Relaxed structures: P4/mmm MnPd(110) on I4/mcm CuAl2(110)

4 cells of MnPd(110) on 3 of CuAl2(110), with [1-12] along [1-13]; the film is strained by +4.1% and +1.1% in the plane and −2.9% along its normal. The learned potential PET-MAD placed the film on the substrate, for up to three pairs of terminations. DFT then relaxed up to 6 Å on each side of the interface, with the rest of the substrate held and the rest of the film rigid, and the same atoms of each slab alone.

The interface (36 Al, 18 Cu, 24 Mn and 24 Pd atoms), relaxed in r2SCAN+rVV10:
102
Lattice="7.1868 4.2355 0 -7.1868 4.2355 0 0 0 35.84" pbc="T T F"
Al -0.003 2.121 6.693
Al -2.399 6.357 6.693
Al 2.392 6.357 6.693
Cu -5.989 4.237 7.131
Cu -3.593 4.236 7.128
Cu -1.198 4.237 7.131
Cu 1.199 4.236 7.128
Cu 3.593 4.237 7.131
Cu 5.99 4.236 7.128
Al -2.396 2.119 7.841
Al 2.395 2.119 7.841
Al 0 6.355 7.841
Al -0.001 0.754 9.234
Al -4.793 3.489 9.232
Al -0.002 3.489 9.232
Al 4.79 3.489 9.232
Al -2.397 4.99 9.234
Al 2.394 4.99 9.234
Al -2.395 2.118 10.567
Al 2.396 2.118 10.567
Al 0 6.354 10.567
Cu -5.989 4.236 11.319
Cu -3.593 4.236 11.319
Cu -1.198 4.236 11.319
Cu 1.198 4.236 11.319
Cu 3.593 4.236 11.319
Cu 5.989 4.236 11.319
Al 0 2.118 12.089
Al -2.396 6.353 12.089
Al 2.396 6.353 12.089
Al -2.408 3.461 13.378
Al 2.393 3.468 13.42
Al 4.815 4.923 13.418
Al -0.011 5.09 13.356
Al -4.784 4.985 13.477
Al 0.03 7.782 13.485
Al -2.467 6.361 14.696
Al 2.344 6.459 14.812
Al 0.368 2.172 14.966
Cu -1.161 4.296 15.398
Cu 1.167 4.454 15.419
Cu 3.533 4.257 15.486
Cu 5.992 4.012 15.636
Cu -3.523 4.29 15.578
Cu -5.928 4.239 15.722
Al -2.214 2.059 15.763
Al 0.715 6.516 17.264
Al -1.969 6.005 17.373
Al -4.621 5.552 17.511
Al -0.101 0.822 17.615
Al 1.876 3.965 17.599
Al -3.741 2.96 17.694
Al -0.876 3.488 17.661
Al 4.462 4.482 17.717
Pd 0.849 2.41 19.3
Pd -0.993 7.596 19.264
Pd -2.746 4.539 19.365
Pd 2.63 5.559 19.362
Mn -1.849 1.882 19.538
Mn 3.522 2.851 19.513
Mn -5.515 3.935 19.493
Mn -0.041 5.101 19.507
Mn -0.084 0.788 21.34
Mn -3.658 2.925 21.382
Pd -0.956 3.469 21.413
Mn 1.726 3.968 21.375
Pd 4.415 4.497 21.401
Pd -4.58 5.545 21.411
Mn -1.867 6.104 21.398
Pd 0.828 6.628 21.438
Mn -1.871 1.861 23.347
Pd 0.822 2.383 23.347
Mn 3.518 2.917 23.358
Mn -5.462 3.979 23.375
Pd -2.769 4.507 23.354
Mn -0.074 5.036 23.373
Pd 2.623 5.561 23.352
Pd -0.972 7.696 23.354
Mn -0.074 0.801 25.322
Mn -3.668 2.919 25.322
Pd -0.973 3.448 25.322
Mn 1.723 3.978 25.322
Pd 4.418 4.507 25.322
Pd -4.566 5.566 25.322
Mn -1.871 6.096 25.322
Pd 0.824 6.625 25.322
Mn -1.871 1.86 27.274
Pd 0.824 2.389 27.274
Mn 3.519 2.919 27.274
Mn -5.464 3.978 27.274
Pd -2.769 4.507 27.274
Mn -0.074 5.037 27.274
Pd 2.621 5.566 27.274
Pd -0.973 7.684 27.274
Mn -0.074 0.801 29.226
Mn -3.668 2.919 29.226
Pd -0.973 3.448 29.226
Mn 1.723 3.978 29.226
Pd 4.418 4.507 29.226
Pd -4.566 5.566 29.226
Mn -1.871 6.096 29.226
Pd 0.824 6.625 29.226

The strained slab of P4/mmm MnPd(110) alone (24 Mn and 24 Pd atoms), relaxed in r2SCAN+rVV10:
48
Lattice="7.1868 4.2355 0 -7.1868 4.2355 0 0 0 23.04" pbc="T T F"
Mn -1.867 1.865 6.596
Mn 3.523 2.924 6.596
Mn -5.461 3.982 6.596
Mn -0.071 5.041 6.596
Pd 0.828 2.393 6.694
Pd -2.765 4.511 6.694
Pd 2.625 5.57 6.694
Pd -0.969 7.688 6.694
Mn -0.07 0.805 8.563
Mn -3.663 2.923 8.563
Pd -0.968 3.452 8.573
Mn 1.727 3.982 8.563
Pd 4.422 4.511 8.573
Pd -4.561 5.57 8.573
Mn -1.866 6.099 8.563
Pd 0.829 6.629 8.573
Mn -1.867 1.864 10.532
Pd 0.828 2.394 10.529
Mn 3.524 2.923 10.532
Mn -5.46 3.982 10.532
Pd -2.765 4.511 10.529
Mn -0.07 5.041 10.532
Pd 2.625 5.57 10.529
Pd -0.968 7.688 10.529
Mn -0.07 0.805 12.496
Mn -3.664 2.923 12.496
Pd -0.969 3.453 12.496
Mn 1.727 3.982 12.496
Pd 4.422 4.511 12.496
Pd -4.562 5.57 12.496
Mn -1.867 6.1 12.496
Pd 0.828 6.629 12.496
Mn -1.867 1.864 14.448
Pd 0.828 2.394 14.448
Mn 3.523 2.923 14.448
Mn -5.46 3.982 14.448
Pd -2.765 4.511 14.448
Mn -0.07 5.041 14.448
Pd 2.625 5.57 14.448
Pd -0.969 7.688 14.448
Mn -0.07 0.805 16.4
Mn -3.664 2.923 16.4
Pd -0.969 3.453 16.4
Mn 1.727 3.982 16.4
Pd 4.422 4.511 16.4
Pd -4.562 5.57 16.4
Mn -1.867 6.1 16.4
Pd 0.828 6.629 16.4

The interface (36 Al, 18 Cu, 24 Mn and 24 Pd atoms), relaxed in r2SCAN+rVV10:
102
Lattice="7.1868 4.2355 0 -7.1868 4.2355 0 0 0 35.84" pbc="T T F"
Al -0.008 0.748 6.601
Al -4.796 3.498 6.599
Al -0.005 3.498 6.599
Al 4.786 3.497 6.599
Al -2.404 4.984 6.601
Al 2.387 4.984 6.601
Al -2.4 2.121 7.849
Al 2.391 2.121 7.849
Al -0.004 6.357 7.849
Cu -5.992 4.241 8.735
Cu -3.597 4.24 8.737
Cu -1.201 4.241 8.735
Cu 1.194 4.24 8.737
Cu 3.59 4.241 8.735
Cu 5.985 4.24 8.737
Al -0.005 2.123 9.438
Al -2.401 6.359 9.438
Al 2.39 6.359 9.438
Al -2.398 3.469 10.831
Al 2.393 3.469 10.831
Al -4.794 5.017 10.833
Al -0.003 5.017 10.833
Al 4.788 5.017 10.833
Al -0.002 7.705 10.831
Al 0 2.118 12.158
Al -2.396 6.353 12.158
Al 2.396 6.353 12.158
Cu -5.989 4.236 12.948
Cu 5.976 4.211 12.943
Cu -3.579 4.26 12.938
Cu -1.181 4.225 12.955
Cu 1.201 4.238 12.963
Cu 3.583 4.244 12.954
Al -2.396 2.117 13.671
Al 2.407 2.127 13.725
Al -0.008 6.346 13.738
Al -0.047 0.813 14.972
Al -4.736 3.405 14.961
Al 4.781 3.506 15.092
Al 0.012 3.569 15.149
Al -2.368 4.981 15.065
Al 2.395 4.893 15.158
Al -2.388 2.103 16.335
Al 2.462 2.222 16.442
Al -0.042 6.25 16.471
Cu -5.969 4.238 16.898
Cu 6.033 4.173 17.119
Cu -3.603 4.279 17.056
Cu -1.24 4.122 17.392
Cu 3.65 4.33 17.401
Cu 1.201 4.237 17.458
Al 0.041 1.989 17.563
Al 2.389 6.491 17.599
Al -2.4 6.333 17.808
Mn -2.432 2.079 19.285
Mn 2.83 3.059 19.533
Mn -6.091 4.178 19.486
Pd 5.552 3.676 19.628
Pd -3.294 4.708 19.593
Mn -0.57 5.327 19.59
Pd 0.2 2.745 19.777
Pd 2.074 5.663 19.773
Mn -0.666 1.021 21.543
Mn -4.248 3.14 21.544
Pd 2.038 1.528 21.569
Pd -1.606 3.66 21.605
Pd 3.865 4.719 21.611
Mn -2.465 6.304 21.55
Pd 0.236 6.866 21.586
Mn 1.145 4.189 21.698
Mn 2.946 3.126 23.545
Mn -6.045 4.196 23.543
Mn -0.673 5.251 23.541
Mn -2.458 2.073 23.553
Pd 0.229 2.581 23.565
Pd 5.64 3.662 23.557
Pd -3.368 4.724 23.557
Pd 2.041 5.806 23.567
Mn -0.66 1.015 25.522
Pd 2.035 1.544 25.522
Mn -4.253 3.133 25.522
Pd -1.558 3.662 25.522
Mn 1.137 4.192 25.522
Pd 3.832 4.721 25.522
Mn -2.457 6.309 25.522
Pd 0.238 6.839 25.522
Mn -2.457 2.074 27.474
Pd 0.238 2.603 27.474
Mn 2.933 3.133 27.474
Pd 5.628 3.662 27.474
Mn -6.05 4.192 27.474
Pd -3.355 4.721 27.474
Mn -0.66 5.25 27.474
Pd 2.035 5.78 27.474
Mn -0.66 1.015 29.426
Pd 2.035 1.544 29.426
Mn -4.253 3.133 29.426
Pd -1.558 3.662 29.426
Mn 1.137 4.192 29.426
Pd 3.832 4.721 29.426
Mn -2.457 6.309 29.426
Pd 0.238 6.839 29.426
